Relaxed structures from a DFT study of these cases:
- an O vacancy with added H near the interface of amorphous Al2O3 on amorphous In3GaZn2O8
- an O vacancy near the interface of amorphous Al2O3 on amorphous In3GaZn2O8

They can include metastable forms and reference structures, such as a clean host or a free molecule. Learned potentials proposed many of the starting structures, and made any amorphous part.

A periodic cell (Al52Ga10HIn30O157Zn20, charge +3), relaxed in HSE06:
270
Lattice="11 0 0 0 11 0 0 0 26.1985" pbc="T T T"
O 0.306 10.068 0.226
O 7.526 9.478 0.257
In 8.235 3.534 0.408
O 5.527 7.193 0.599
In 2.588 3.783 0.657
Zn 6.89 0.227 0.805
Zn 3.566 0.371 0.774
O 9.246 5.182 1.025
Ga 5.741 5.321 1.039
O 5.998 3.211 1.146
In 3.47 7.49 1.095
O 1.317 7.724 1.145
In 9.374 9.108 1.078
O 3.874 5.242 1.429
In 0.1 6.031 1.407
Zn 0.059 2.477 1.612
O 9.191 2.285 1.733
O 3.261 9.695 1.748
O 3.295 2.068 1.938
Zn 1.326 9.714 1.955
O 1.053 4.029 2.293
O 9.464 7.519 2.421
O 5.842 0.159 2.46
O 0.861 0.851 2.574
O 8.857 10.517 2.606
Zn 8.466 5.762 2.704
In 5.358 2.165 2.784
O 6.526 5.691 2.762
O 3.944 7.295 3.161
Zn 4.128 5.187 3.417
Ga 10.335 0.148 3.474
Ga 2.333 1.58 3.494
Zn 8.879 2.752 3.554
In 4.272 9.487 3.567
O 0.573 6.556 3.658
O 0.251 9.489 3.651
O 7.17 1.994 3.978
O 9.442 4.539 4.03
Ga 10.208 7.792 4.124
O 4.714 3.518 4.222
O 6.135 8.975 4.218
In 7.255 10.74 4.151
O 3.463 0.351 4.31
In 0.644 4.49 4.325
Zn 2.334 7.144 4.28
O 10.052 1.506 4.646
In 6.411 6.947 4.556
O 1.766 2.613 4.939
O 2.675 5.314 4.851
O 8.53 7.181 5.027
O 2.972 8.71 5.26
Zn 1.223 9.537 5.363
In 6.303 2.894 5.641
O 6.833 5.014 5.678
O 8.738 10.221 5.668
O 10.82 8.19 5.935
Zn 4.264 0.532 6.046
O 6.277 0.552 5.996
In 8.938 5.063 6.029
In 3.123 3.912 6.2
O 0.081 4.876 6.324
O 5.305 7.083 6.371
In 9.157 1.104 6.485
Zn 1.177 1.639 6.573
O 4.471 2.412 6.652
O 8.149 3.001 6.787
In 8.815 8.447 6.831
O 1.307 10.697 6.863
Zn 0.364 6.63 7.021
In 3.902 8.298 7.146
Zn 5.891 5.516 7.304
O 9.335 6.489 7.65
O 10.647 1.8 7.704
O 4.293 10.329 7.656
O 2.082 2.988 7.845
O 1.801 7.807 7.888
In 6.41 10.817 7.974
O 4.207 4.786 8.08
O 7.241 8.864 8.164
Ga 0.963 9.525 8.193
O 8.302 0.646 8.385
In 4.02 2.615 8.711
O 10.217 9.279 8.849
In 7.774 2.813 8.872
O 6.87 4.828 8.938
O 5.937 1.789 8.968
In 0.363 3.07 9.119
Zn 8.632 5.677 9.239
O 4.347 8.114 9.39
O 9.48 3.913 9.803
Zn 2.327 7.505 9.784
In 3.884 10.213 9.836
O 1.79 9.742 9.852
In 9.349 0.099 10.041
O 3.152 1.203 10.014
In 4.925 5.249 10.009
In 6.63 8.337 10.077
O 5.963 10.367 10.216
O 8.569 7.261 10.444
Ga 10.207 8.129 10.35
O 10.784 1.46 10.592
Zn 1.424 0.467 10.714
O 4.47 3.385 10.717
O 0.572 6.965 10.652
O 1.453 3.717 10.803
Zn 6.062 1.391 10.906
O 8.026 1.651 10.902
O 3.212 6.255 11.066
O 6.088 6.513 11.151
Ga 2.961 2.72 11.529
O 9.905 9.59 11.537
In 9.344 2.953 11.783
In 1.444 5.463 11.908
Zn 7.946 6.35 12.111
In 4.506 7.591 12.098
O 3.616 9.545 12.082
O 2.136 1.277 12.359
O 6.235 8.711 12.512
O 5.251 1.302 12.656
O 8.315 4.555 12.686
Zn 5.372 10.415 12.882
O 2.921 4.045 13.052
Ga 9.874 8.933 13.264
O 8.607 7.615 13.473
O 10.316 2.321 13.565
O 0.554 8.113 13.597
In 2.291 9.282 13.591
Ga 1 1.41 13.729
H 2.396 3.596 13.778
O 0.416 5.306 13.77
O 3.662 7.114 13.893
Ga 5.831 2.162 14.143
O 5.798 4.014 14.061
Zn 4.222 5.125 14.072
Al 7.642 4.195 14.307
O 7.678 2.349 14.366
In 7 8.451 14.508
O 1.188 10.797 14.527
O 1.435 2.835 14.748
Al 10.923 3.822 14.746
O 6.273 10.39 14.671
Al 0.553 6.773 14.782
O 9.466 9.991 14.758
In 9.051 1.077 15.247
O 9.304 4.361 15.308
O 7.261 5.703 15.364
O 2.982 9.204 15.544
O 10.153 7.177 15.794
Al 3.635 7.51 15.803
O 5.261 1.614 15.868
O 1.906 6.67 15.853
O 5.602 7.652 15.924
O 4.094 5.694 16.001
Al 8.863 5.993 16.093
Al 9.763 8.922 16.225
Al 1.809 10.386 16.25
Al 6.084 0.059 16.267
O 10.437 2.137 16.433
O 3.043 3.476 16.522
O 0.581 4.319 16.545
Al 5.795 5.829 16.471
O 8.083 8.419 16.535
Al 1.421 2.606 16.611
Al 2.393 5.122 16.636
O 7.776 0.369 16.775
O 2.075 1.009 16.823
O 0.261 9.636 16.908
Al 4.581 2.835 17.013
Al 9.742 3.597 17.279
O 5.786 4.139 17.261
O 5.446 9.815 17.352
Al 6.558 8.291 17.457
O 8.874 5.181 17.661
O 8.085 2.84 17.775
O 3.733 7.694 17.785
O 6.616 6.439 17.97
O 2.571 10.146 18.131
Al 7.282 4.378 18.177
Al 7.891 1.195 18.344
Al 4.072 9.32 18.339
O 4.218 1.915 18.445
O 2.347 5.317 18.381
O 1.422 2.596 18.61
Al 2.534 1.038 18.686
Al 0.797 9.591 18.66
Al 2.638 6.934 18.953
O 10.262 3.502 19.073
O 6.461 0.595 19.164
Al 1.088 4.361 19.248
O 1.27 7.976 19.153
O 6.816 8.579 19.207
O 9.347 0.875 19.298
O 10.13 9.111 19.287
O 0.833 0.233 19.462
Al 10.894 1.842 19.467
O 0.014 5.75 19.503
Al 7.179 6.852 19.694
O 7.485 4.697 19.898
Al 9.39 5.053 19.929
Al 10.617 7.451 19.934
Al 5.047 1.515 19.993
O 8.884 6.821 20.021
O 4.494 9.328 20.11
Al 6.346 9.991 20.296
Al 9.438 10.369 20.262
O 3.296 0.847 20.39
O 3.41 6.743 20.517
O 5.904 6.387 20.845
O 1.864 4.275 20.91
O 5.873 2.821 20.978
O 7.937 10.253 21.067
O 0.478 1.933 21.174
Al 6.107 4.631 21.338
Al 4.798 7.755 21.29
Al 0.963 0.213 21.432
O 5.516 0.349 21.372
O 2.03 9.804 21.506
Al 3.753 10.447 21.484
O 9.807 4.628 21.604
O 0.089 7.457 21.64
Al 2.931 5.503 21.668
O 10.4 10.464 21.7
O 6.152 8.79 21.912
Al 1.346 3.083 22.119
O 4.344 4.582 22.224
Al 6.484 1.664 22.324
Al 1.645 8.171 22.39
Al 0.052 5.772 22.514
O 3.588 8.28 22.555
O 8.138 2.307 22.698
Al 7.509 9.595 22.653
O 7.145 4.866 22.835
O 1.834 6.312 22.774
O 2.74 2.433 23.027
Al 8.788 4.122 22.975
O 0.589 4.056 23.323
O 3.931 10.912 23.284
O 0.992 0.463 23.367
O 8.948 8.934 23.447
Al 10.418 10.037 23.399
O 6.961 0.092 23.538
Al 4.127 3.404 23.533
O 5.551 2.372 23.699
O 9.75 5.9 23.738
Al 2.611 0.864 23.871
O 0.708 8.848 23.855
O 4.967 6.463 24.051
Al 6.512 5.787 24.233
Al 4.096 7.924 24.201
Al 8.552 1.567 24.276
Al 5.361 10.822 24.341
Al 9.204 7.407 24.397
O 9.818 0.347 24.549
O 9.318 3.372 24.604
O 7.508 7.152 24.817
O 5.34 9.115 24.794
Al 0.054 3.835 24.968
O 3.997 3.396 25.314
O 2.77 8.053 25.338
Al 0.49 0.601 25.375
O 2.3 0.59 25.539
Al 5.666 2.578 25.6
O 6.578 4.657 25.595
Al 0.972 8.421 25.618
O 7.439 1.799 25.653
O 5.155 0.763 25.841
O 10.219 7.782 25.785
Al 6.501 8.234 25.805
O 0.422 2.32 25.859
O 1.006 4.926 25.975

A periodic cell (Al52Ga10HIn30O157Zn20, charge +2, net moment 1 μB), relaxed in HSE06:
270
Lattice="11 0 0 0 11 0 0 0 26.1985" pbc="T T T"
O 7.537 9.47 0.242
O 0.332 10.063 0.21
In 8.251 3.531 0.39
In 2.576 3.749 0.642
O 5.533 7.175 0.61
Zn 6.931 0.226 0.806
Zn 3.607 0.33 0.773
O 9.239 5.178 1.026
Ga 5.732 5.292 1.039
O 5.995 3.202 1.14
In 3.472 7.463 1.1
O 1.323 7.715 1.15
In 9.386 9.109 1.059
O 3.86 5.219 1.416
In 0.091 6.028 1.398
Zn 0.054 2.444 1.603
O 9.187 2.263 1.71
O 3.261 9.667 1.752
O 3.288 2.035 1.92
Zn 1.325 9.712 1.95
O 1.049 3.989 2.284
O 5.831 0.13 2.429
O 9.44 7.511 2.39
O 0.847 0.811 2.559
O 8.828 10.514 2.565
Zn 8.441 5.758 2.7
In 5.34 2.134 2.753
O 6.506 5.658 2.757
O 3.918 7.254 3.173
Zn 4.072 5.147 3.406
Ga 10.305 0.12 3.458
Ga 2.321 1.55 3.468
Zn 8.851 2.717 3.529
O 0.538 6.517 3.622
In 4.227 9.447 3.586
O 0.215 9.46 3.625
O 7.14 1.962 3.95
O 9.402 4.504 4.009
Ga 10.171 7.755 4.092
In 7.215 10.705 4.124
O 4.673 3.479 4.185
O 6.091 8.944 4.225
O 3.451 0.328 4.303
In 0.599 4.45 4.304
Zn 2.291 7.098 4.275
In 6.343 6.902 4.55
O 10.017 1.477 4.619
O 2.627 5.266 4.84
O 1.726 2.574 4.895
O 8.478 7.136 4.967
O 2.894 8.689 5.239
Zn 1.141 9.502 5.363
In 6.254 2.884 5.592
O 8.727 10.185 5.597
O 6.78 4.996 5.68
O 10.764 8.132 5.891
Zn 4.255 0.513 6.038
O 6.267 0.514 5.986
In 8.891 5.025 6.006
In 3.056 3.849 6.187
O 0.033 4.854 6.293
O 5.145 6.976 6.302
In 9.078 1.057 6.451
Zn 1.087 1.574 6.498
O 4.464 2.393 6.63
O 8.068 2.958 6.728
In 8.77 8.412 6.765
O 1.175 10.646 6.87
Zn 0.299 6.587 7.031
In 3.804 8.252 7.115
Zn 5.778 5.461 7.296
O 10.545 1.908 7.552
O 9.253 6.465 7.604
O 4.245 10.306 7.649
O 2.055 2.825 7.766
O 1.693 7.752 7.885
O 7.105 8.795 7.965
In 6.358 10.787 7.979
O 4.098 4.699 8.095
Ga 0.853 9.461 8.199
O 8.254 0.598 8.386
In 3.945 2.539 8.694
In 7.696 2.789 8.787
O 10.108 9.218 8.83
O 6.752 4.811 8.927
O 5.866 1.712 8.979
In 0.33 2.979 9.081
Zn 8.528 5.67 9.193
O 4.249 7.992 9.224
O 9.408 3.926 9.627
Zn 2.196 7.483 9.827
In 6.445 8.123 9.791
O 1.75 9.651 9.825
In 3.849 10.119 9.826
In 4.714 5.223 10.027
In 9.236 0.104 10.107
O 3.151 1.129 10.066
Ga 10.058 8.095 10.347
O 5.954 10.121 10.254
O 10.794 1.354 10.409
O 8.402 7.244 10.403
O 1.703 3.728 10.484
O 0.408 6.9 10.625
Zn 1.374 0.352 10.72
O 4.509 3.299 10.775
O 7.939 1.781 10.858
Zn 5.928 1.817 10.975
O 3.082 6.234 11.115
O 5.897 6.534 11.104
Ga 2.889 2.616 11.482
O 9.807 9.57 11.536
In 9.069 3.276 11.646
In 1.252 5.304 11.805
O 3.656 9.482 11.953
Zn 7.719 6.575 12.195
In 4.406 7.466 12.281
O 1.966 1.241 12.364
Zn 5.571 10.279 12.389
O 10.794 3.719 12.532
O 7.931 4.696 12.638
O 5.4 1.13 12.665
O 6.161 8.516 12.789
O 2.865 3.827 13.057
Ga 9.934 8.964 13.304
O 8.642 7.669 13.535
Ga 0.781 1.323 13.73
H 2.205 3.427 13.667
O 0.637 8.352 13.683
In 2.495 9.429 13.675
O 0.805 5.617 13.885
O 3.378 7.488 14.003
Ga 6.12 1.728 14.241
O 5.835 3.625 14.223
Al 10.911 4.156 14.222
O 7.957 2.294 14.287
Al 7.584 4.144 14.297
Zn 4.109 4.322 14.48
In 7.095 8.646 14.625
O 1.375 10.876 14.639
O 1.015 2.857 14.739
O 6.515 10.663 14.749
O 9.503 9.963 14.837
Al 0.771 7.041 14.875
O 9.419 4.454 15.073
In 9.209 1.023 15.387
O 7.273 5.634 15.364
O 3.125 9.347 15.723
O 10.232 7.223 15.799
Al 3.668 7.599 15.846
O 4.119 5.741 15.878
O 5.384 1.584 16.026
Al 8.949 5.983 15.956
O 5.661 7.689 15.954
O 1.948 6.814 16.131
O 3.084 3.508 16.281
Al 9.829 8.926 16.301
Al 1.899 10.47 16.341
Al 6.235 0.085 16.441
Al 5.813 5.871 16.434
Al 1.297 2.633 16.588
O 8.127 8.461 16.601
O 10.461 2.084 16.72
Al 2.406 5.17 16.693
O 7.929 0.375 16.921
O 2.116 1.117 16.885
O 0.678 4.334 16.929
Al 4.611 2.857 17.012
O 0.329 9.684 16.959
O 5.77 4.198 17.266
Al 9.84 3.629 17.394
O 5.538 9.813 17.416
O 8.93 5.193 17.538
Al 6.6 8.269 17.512
O 8.101 2.905 17.817
O 3.851 7.718 17.848
O 6.67 6.428 17.975
Al 7.314 4.472 18.129
O 2.625 10.23 18.206
Al 7.953 1.281 18.434
O 2.55 5.303 18.441
Al 4.115 9.365 18.351
O 4.214 2.044 18.493
Al 2.564 1.122 18.735
O 1.459 2.609 18.733
Al 0.856 9.625 18.706
Al 2.719 6.956 18.97
O 6.474 0.642 19.161
O 10.258 3.53 19.179
Al 1.142 4.393 19.154
O 1.347 8.005 19.177
O 6.855 8.558 19.262
O 10.182 9.126 19.309
O 9.368 0.929 19.419
O 0.844 0.248 19.532
Al 10.926 1.877 19.532
O 0.07 5.778 19.468
Al 7.236 6.828 19.721
O 7.532 4.765 19.877
Al 10.681 7.463 19.934
Al 5.079 1.565 20.001
Al 9.458 5.069 19.973
O 8.948 6.833 20.04
O 4.538 9.367 20.135
Al 6.379 10.006 20.307
Al 9.484 10.38 20.288
O 3.354 0.889 20.417
O 3.45 6.784 20.556
O 1.868 4.323 20.912
O 5.945 6.41 20.88
O 5.926 2.858 20.983
O 7.971 10.251 21.076
O 0.487 1.935 21.252
Al 6.139 4.657 21.342
Al 4.835 7.782 21.31
O 5.572 0.387 21.387
Al 0.974 0.221 21.475
O 2.071 9.836 21.539
Al 3.793 10.483 21.492
O 9.85 4.652 21.642
O 0.147 7.454 21.645
Al 2.957 5.521 21.67
O 10.425 10.447 21.743
O 6.171 8.819 21.956
Al 1.384 3.119 22.111
O 4.369 4.592 22.226
Al 6.514 1.696 22.321
Al 1.692 8.18 22.401
Al 0.106 5.781 22.543
O 3.62 8.3 22.578
O 8.17 2.312 22.703
Al 7.547 9.605 22.663
O 7.181 4.872 22.842
O 1.885 6.327 22.809
O 2.765 2.435 23.023
Al 8.821 4.12 22.988
O 0.639 4.071 23.341
O 3.974 10.932 23.292
O 1.019 0.449 23.423
Al 10.439 10.016 23.433
Al 4.146 3.412 23.529
O 8.968 8.92 23.468
O 7.015 0.103 23.566
O 5.58 2.391 23.698
O 9.797 5.9 23.768
Al 2.649 0.875 23.886
O 0.734 8.832 23.866
O 4.989 6.461 24.069
Al 6.531 5.778 24.238
Al 4.115 7.92 24.214
Al 8.549 1.529 24.27
Al 5.401 10.815 24.346
Al 9.221 7.395 24.413
O 9.832 0.336 24.565
O 9.343 3.368 24.61
O 7.527 7.133 24.838
O 5.355 9.112 24.811
Al 0.072 3.839 24.968
O 4.004 3.389 25.309
Al 0.528 0.6 25.358
O 2.79 8.046 25.352
O 2.34 0.597 25.554
Al 5.679 2.578 25.594
O 6.581 4.637 25.59
Al 0.994 8.412 25.625
O 7.454 1.797 25.653
O 5.18 0.762 25.836
O 10.238 7.777 25.794
Al 6.51 8.217 25.816
O 0.462 2.323 25.855
O 1.01 4.933 25.982

A periodic cell (Al52Ga10HIn30O157Zn20, charge +1), relaxed in HSE06:
270
Lattice="11 0 0 0 11 0 0 0 26.1985" pbc="T T T"
O 7.545 9.467 0.24
O 0.342 10.064 0.212
In 8.264 3.53 0.38
In 2.581 3.745 0.643
O 5.542 7.176 0.62
Zn 6.941 0.223 0.809
Zn 3.614 0.324 0.771
O 9.24 5.176 1.039
Ga 5.738 5.289 1.046
O 5.993 3.198 1.136
In 3.478 7.461 1.109
In 9.391 9.107 1.063
O 1.327 7.713 1.153
O 3.863 5.218 1.417
In 0.094 6.026 1.403
Zn 0.057 2.434 1.607
O 9.188 2.263 1.71
O 3.265 9.666 1.759
O 3.287 2.029 1.915
Zn 1.328 9.712 1.959
O 1.053 3.98 2.286
O 5.838 0.125 2.425
O 9.442 7.507 2.392
O 0.85 0.807 2.567
O 8.829 10.511 2.563
In 5.345 2.126 2.749
Zn 8.439 5.754 2.714
O 6.504 5.657 2.765
O 3.91 7.25 3.181
Zn 4.075 5.143 3.415
Ga 10.304 0.111 3.465
Ga 2.326 1.554 3.473
Zn 8.847 2.71 3.531
O 0.54 6.51 3.619
In 4.216 9.443 3.604
O 0.216 9.455 3.63
O 7.137 1.957 3.956
O 9.4 4.496 4.019
Ga 10.168 7.745 4.096
In 7.209 10.702 4.136
O 4.68 3.471 4.168
O 6.086 8.939 4.228
O 3.46 0.335 4.305
In 0.601 4.444 4.306
Zn 2.29 7.092 4.296
O 10.009 1.47 4.618
In 6.341 6.9 4.573
O 2.632 5.258 4.847
O 1.726 2.576 4.898
O 8.477 7.131 4.968
O 2.88 8.697 5.244
Zn 1.123 9.499 5.386
In 6.234 2.891 5.591
O 8.729 10.182 5.597
O 6.771 5.007 5.689
O 10.761 8.119 5.888
O 6.258 0.51 5.99
In 8.891 5.005 6.021
Zn 4.245 0.528 6.053
In 3.021 3.869 6.239
O 0.05 4.864 6.289
O 5.105 6.97 6.305
In 9.065 1.056 6.456
Zn 1.071 1.577 6.496
O 4.448 2.412 6.636
O 8.04 2.956 6.724
In 8.781 8.406 6.778
O 1.128 10.653 6.888
Zn 0.298 6.589 7.049
In 3.797 8.276 7.134
Zn 5.751 5.462 7.308
O 10.515 2.012 7.485
O 9.253 6.442 7.607
O 4.218 10.324 7.655
O 2.044 2.792 7.784
O 1.694 7.763 7.885
O 7.084 8.764 7.927
In 6.348 10.77 7.984
O 4.064 4.702 8.107
Ga 0.857 9.469 8.233
O 8.252 0.593 8.389
In 3.92 2.517 8.718
In 7.675 2.777 8.792
O 10.102 9.188 8.807
O 6.727 4.79 8.916
O 5.849 1.708 8.971
In 0.299 2.958 9.095
Zn 8.501 5.65 9.194
O 4.231 8.029 9.243
O 9.363 3.9 9.64
Zn 2.203 7.49 9.836
In 6.435 8.14 9.785
O 1.761 9.632 9.858
In 3.877 10.126 9.896
O 3.135 1.105 10.108
In 4.69 5.18 10.052
In 9.173 0.087 10.151
O 5.997 10.155 10.18
O 10.777 1.293 10.321
Ga 10.046 8.076 10.329
O 8.384 7.244 10.368
O 1.689 3.718 10.467
O 0.404 6.893 10.597
Zn 1.34 0.318 10.764
O 4.472 3.258 10.78
O 7.912 1.751 10.881
Zn 5.891 1.692 10.956
O 3.076 6.239 11.132
O 5.871 6.529 11.052
Ga 2.831 2.584 11.508
O 9.796 9.538 11.528
In 9.005 3.275 11.677
In 1.237 5.304 11.789
O 3.741 9.514 12.026
Zn 7.68 6.61 12.16
In 4.428 7.468 12.287
O 1.818 1.263 12.381
O 10.744 3.821 12.475
O 7.866 4.729 12.595
O 5.355 1.157 12.697
O 6.245 8.428 12.762
Zn 5.58 10.261 12.778
O 2.821 3.801 13.054
Ga 9.953 8.923 13.3
O 8.722 7.563 13.51
H 2.166 3.378 13.673
O 0.672 8.352 13.682
In 2.508 9.453 13.704
Ga 0.556 1.276 13.75
O 0.845 5.623 13.89
O 3.411 7.498 14.02
Ga 6.016 1.978 14.179
O 5.758 3.827 14.208
Al 10.913 4.171 14.179
O 7.841 2.404 14.26
Al 7.569 4.238 14.274
Zn 3.992 4.435 14.465
In 7.194 8.511 14.637
O 1.444 10.918 14.647
O 1.021 2.892 14.706
O 6.405 10.449 14.664
O 9.432 9.849 14.822
Al 0.796 7.043 14.88
O 9.421 4.497 15.021
In 9.286 1.074 15.167
O 7.298 5.696 15.373
O 10.269 7.218 15.82
O 3.148 9.355 15.757
O 5.359 1.58 15.919
O 4.117 5.767 15.924
Al 3.684 7.614 15.87
Al 8.988 5.985 15.965
O 5.677 7.684 15.975
O 1.959 6.826 16.151
Al 6.228 0.057 16.293
O 3.091 3.528 16.265
Al 9.843 8.92 16.307
Al 1.913 10.504 16.334
Al 5.822 5.87 16.44
Al 1.273 2.645 16.519
O 7.913 0.434 16.746
O 10.469 2.104 16.729
Al 2.417 5.181 16.723
O 8.158 8.412 16.652
O 2.114 1.153 16.901
Al 4.619 2.855 16.96
O 0.713 4.335 17.005
O 0.344 9.696 16.952
O 5.795 4.181 17.23
Al 9.832 3.597 17.433
O 5.569 9.847 17.4
O 8.94 5.174 17.536
Al 6.601 8.273 17.515
O 8.101 2.901 17.839
O 3.877 7.744 17.869
O 6.667 6.41 17.994
Al 7.319 4.467 18.133
O 2.638 10.259 18.211
Al 7.977 1.236 18.325
Al 4.138 9.403 18.331
O 4.262 2.035 18.448
O 2.582 5.318 18.468
Al 2.589 1.153 18.724
Al 0.87 9.63 18.695
O 1.483 2.607 18.812
Al 2.744 6.975 18.979
Al 1.149 4.393 19.128
O 6.526 0.629 19.151
O 10.256 3.522 19.208
O 1.366 8.015 19.183
O 6.857 8.556 19.264
O 10.193 9.114 19.294
O 9.381 0.898 19.353
Al 10.936 1.869 19.53
O 0.074 5.778 19.462
O 0.843 0.232 19.556
Al 7.246 6.826 19.721
O 7.537 4.772 19.885
Al 10.696 7.462 19.929
Al 5.125 1.57 19.962
Al 9.47 5.068 19.98
O 8.958 6.834 20.051
O 4.557 9.39 20.131
Al 6.405 10.022 20.29
Al 9.503 10.378 20.267
O 3.397 0.913 20.393
O 3.462 6.8 20.571
O 1.861 4.343 20.925
O 5.957 6.422 20.893
O 5.934 2.872 20.969
O 7.995 10.242 21.07
O 0.472 1.925 21.271
Al 6.151 4.668 21.339
Al 4.847 7.8 21.311
O 5.604 0.403 21.376
Al 0.973 0.214 21.47
Al 3.818 10.517 21.472
O 0.174 7.452 21.64
O 2.102 9.856 21.555
O 9.859 4.656 21.653
Al 2.963 5.528 21.675
O 10.432 10.429 21.739
O 6.178 8.833 21.967
Al 1.383 3.12 22.101
O 4.377 4.595 22.23
Al 6.519 1.719 22.302
Al 1.714 8.182 22.403
Al 0.125 5.78 22.545
O 3.631 8.293 22.59
O 8.176 2.311 22.702
Al 7.567 9.606 22.655
O 7.191 4.87 22.846
O 1.899 6.329 22.827
O 2.767 2.424 23.014
Al 8.83 4.113 22.991
O 0.652 4.066 23.346
O 3.997 10.942 23.281
O 1.018 0.435 23.434
Al 10.453 10.012 23.431
Al 4.146 3.405 23.521
O 8.979 8.916 23.469
O 7.043 0.103 23.575
O 5.589 2.393 23.692
O 9.819 5.906 23.775
Al 2.655 0.862 23.877
O 0.746 8.826 23.869
O 4.999 6.457 24.093
Al 6.541 5.774 24.243
Al 4.123 7.915 24.223
Al 8.525 1.49 24.259
Al 5.416 10.813 24.341
Al 9.232 7.396 24.416
O 9.832 0.328 24.566
O 9.349 3.372 24.613
O 7.538 7.13 24.842
O 5.362 9.112 24.815
Al 0.079 3.834 24.968
O 4.007 3.385 25.303
Al 0.535 0.597 25.355
O 2.8 8.048 25.362
O 2.351 0.591 25.548
Al 5.682 2.576 25.592
O 6.591 4.636 25.595
Al 1.002 8.412 25.629
O 7.456 1.794 25.654
O 5.186 0.759 25.831
O 10.245 7.779 25.8
Al 6.516 8.213 25.817
O 0.469 2.317 25.858
O 1.012 4.928 25.988
